Relaxed structures: Im-3m Fe(100) on R-3m B6P(10-11)

6 cells of Fe(100) on 2 of B6P(10-11), with [001] along [1-210]; the film is strained by +4.6% and +0.4% in the plane and −2.7% along its normal. The learned potential PET-MAD placed the film on the substrate, for up to three pairs of terminations. DFT then relaxed up to 6 Å on each side of the interface, with the rest of the substrate held and the rest of the film rigid, and the same atoms of each slab alone.

The interface (B96Fe54P16), relaxed in r2SCAN+rVV10:
166
Lattice="-3.4073 4.905 0 -7.0609 -4.905 0 0 0 44.8" pbc="T T F"
P -6.013 -0.545 7.233
P -4.186 4.36 7.233
B -8.741 -2.436 8.022
B -3.507 -2.436 8.022
B -8.269 1.526 8.079
B -3.035 1.526 8.079
B -5.042 -1.701 8.431
B -6.76 0.77 8.43
B -1.526 0.77 8.43
B -3.215 3.204 8.431
B -7.638 -2.868 9.304
B -8.76 -1.252 9.304
B -3.526 -1.252 9.304
B -5.811 2.037 9.304
B -5.945 -2.987 9.375
B -8.285 0.376 9.376
B -3.051 0.376 9.376
B -4.118 1.918 9.375
B -4.987 -1.753 10.21
B -6.792 0.843 10.209
B -1.558 0.843 10.209
B -3.161 3.152 10.21
B -8.653 -2.376 10.673
B -3.419 -2.375 10.673
B -4.878 -3.388 10.858
B -3.051 1.517 10.858
P -5.971 -0.512 11.263
P -0.737 -0.512 11.263
P -7.657 -1.683 12.15
P -2.422 -1.683 12.15
B -5.337 -3.707 12.521
B -3.51 1.198 12.521
B -6.808 -4.729 12.729
B -4.981 0.176 12.729
B -6.832 -3.048 13.197
B -8.648 -0.434 13.197
B -3.414 -0.434 13.197
B -5.005 1.857 13.197
B -5.337 -2.566 14.009
B -7.674 0.799 14.009
B -2.44 0.799 14.009
B -3.51 2.339 14.009
B -4.885 -0.899 14.131
B -5.955 0.641 14.131
B -0.721 0.641 14.131
B -3.058 4.006 14.131
B -6.808 -3.031 14.942
B -8.624 -0.417 14.942
B -3.39 -0.417 14.942
B -4.981 1.874 14.942
B -5.241 -3.641 15.41
B -3.414 1.264 15.41
B -6.712 -4.663 15.618
B -4.885 0.242 15.618
P -7.799 -1.782 15.99
P -2.565 -1.782 15.99
P -4.249 -2.952 16.887
P -2.422 1.953 16.887
B -5.337 -0.071 17.259
B -0.103 -0.071 17.259
B -6.808 -1.093 17.467
B -1.574 -1.093 17.467
B -5.241 -1.703 17.935
B -6.832 0.588 17.935
B -1.598 0.588 17.935
B -3.414 3.202 17.935
B -7.163 -3.835 18.747
B -9.501 -0.47 18.747
B -4.267 -0.47 18.747
B -5.337 1.07 18.747
B -6.712 -2.168 18.869
B -7.782 -0.628 18.869
B -2.548 -0.628 18.869
B -4.885 2.737 18.869
B -5.216 -1.686 19.68
B -6.808 0.605 19.68
B -1.574 0.605 19.68
B -3.39 3.219 19.68
B -5.241 -0.005 20.148
B -0.007 -0.005 20.148
B -6.712 -1.027 20.356
B -1.478 -1.027 20.356
P -4.388 -3.048 20.724
P -2.559 1.859 20.725
P -6.073 -4.219 21.629
P -4.247 0.686 21.63
B -7.156 -1.335 22.012
B -1.934 -1.344 22.001
B -8.622 -2.353 22.193
B -3.397 -2.36 22.195
B -7.057 -2.973 22.687
B -8.656 -0.671 22.687
B -3.423 -0.673 22.685
B -5.232 1.932 22.686
B -6.106 -1.722 23.515
B -7.153 -0.216 23.515
B -1.909 -0.215 23.482
B -4.275 3.192 23.482
B -4.391 -1.897 23.582
B -1.487 1.447 23.559
B -6.717 1.452 23.582
B -2.571 3.006 23.559
B -7.071 -2.986 24.441
B -8.674 -0.68 24.441
B -3.383 -0.643 24.438
B -5.191 1.959 24.438
B -7.127 -1.314 24.939
B -8.626 -2.356 25.025
B -3.332 -2.315 24.971
B -1.828 -1.27 24.955
P -6.393 -4.44 25.56
P -4.079 0.802 25.558
Fe -1.712 0.603 26.271
Fe -3.439 3.091 26.271
Fe -6.391 -2.406 26.592
Fe -4.154 -1.255 26.589
Fe -7.894 -0.245 26.593
Fe -6.032 1.452 26.59
Fe -6.784 -4.712 27.819
Fe -8.502 -2.27 27.78
Fe -2.026 -1.407 27.785
Fe -3.74 1.038 27.822
Fe -4.436 -3.081 28.012
Fe -6.093 -0.596 28.027
Fe -1.735 0.612 29.229
Fe -3.439 3.066 29.229
Fe -6.494 -2.679 29.286
Fe -4.035 -0.999 29.288
Fe -8.185 -0.246 29.286
Fe -5.751 1.473 29.288
Fe -6.782 -4.711 30.646
Fe -8.49 -2.262 30.642
Fe -2.039 -1.416 30.642
Fe -3.745 1.035 30.647
Fe -4.414 -3.066 30.66
Fe -6.114 -0.611 30.662
Fe -6.44 -2.655 32.028
Fe -4.086 -1.02 32.028
Fe -8.143 -0.203 32.028
Fe -1.733 0.615 32.028
Fe -5.79 1.432 32.028
Fe -3.436 3.067 32.028
Fe -6.765 -4.699 33.416
Fe -4.411 -3.064 33.416
Fe -8.469 -2.247 33.416
Fe -2.058 -1.429 33.416
Fe -6.115 -0.612 33.416
Fe -3.761 1.023 33.416
Fe -6.44 -2.655 34.805
Fe -4.086 -1.02 34.805
Fe -8.143 -0.203 34.805
Fe -1.733 0.615 34.805
Fe -5.79 1.432 34.805
Fe -3.436 3.067 34.805
Fe -6.765 -4.699 36.193
Fe -4.411 -3.064 36.193
Fe -8.469 -2.247 36.193
Fe -2.058 -1.429 36.193
Fe -6.115 -0.612 36.193
Fe -3.761 1.023 36.193
Fe -6.44 -2.655 37.582
Fe -4.086 -1.02 37.582
Fe -8.143 -0.203 37.582
Fe -1.733 0.615 37.582
Fe -5.79 1.432 37.582
Fe -3.436 3.067 37.582

The strained slab of Im-3m Fe(100) alone (Fe54), relaxed in r2SCAN+rVV10:
54
Lattice="-3.4073 4.905 0 -7.0609 -4.905 0 0 0 25.6" pbc="T T F"
Fe -6.38 -2.617 7.329
Fe -4.027 -0.982 7.329
Fe -8.084 -0.164 7.329
Fe -1.673 0.653 7.329
Fe -5.73 1.471 7.329
Fe -3.377 3.106 7.329
Fe -8.409 -2.208 8.614
Fe -6.055 -0.573 8.614
Fe -10.113 0.244 8.614
Fe -3.702 1.062 8.614
Fe -7.759 1.879 8.614
Fe -5.405 3.514 8.614
Fe -6.38 -2.617 10.029
Fe -4.027 -0.982 10.029
Fe -8.084 -0.164 10.029
Fe -1.673 0.653 10.029
Fe -5.73 1.471 10.029
Fe -3.377 3.106 10.029
Fe -8.409 -2.208 11.418
Fe -6.055 -0.573 11.418
Fe -10.113 0.244 11.418
Fe -3.702 1.062 11.418
Fe -7.759 1.879 11.418
Fe -5.405 3.514 11.418
Fe -6.38 -2.617 12.8
Fe -4.027 -0.982 12.8
Fe -8.084 -0.164 12.8
Fe -1.673 0.653 12.8
Fe -5.73 1.471 12.8
Fe -3.377 3.106 12.8
Fe -8.409 -2.208 14.188
Fe -6.055 -0.573 14.188
Fe -10.113 0.244 14.188
Fe -3.702 1.062 14.188
Fe -7.759 1.879 14.188
Fe -5.405 3.514 14.188
Fe -6.38 -2.617 15.577
Fe -4.027 -0.982 15.577
Fe -8.084 -0.164 15.577
Fe -1.673 0.653 15.577
Fe -5.73 1.471 15.577
Fe -3.377 3.106 15.577
Fe -8.409 -2.208 16.965
Fe -6.055 -0.573 16.965
Fe -10.113 0.244 16.965
Fe -3.702 1.062 16.965
Fe -7.759 1.879 16.965
Fe -5.405 3.514 16.965
Fe -6.38 -2.617 18.354
Fe -4.027 -0.982 18.354
Fe -8.084 -0.164 18.354
Fe -1.673 0.653 18.354
Fe -5.73 1.471 18.354
Fe -3.377 3.106 18.354
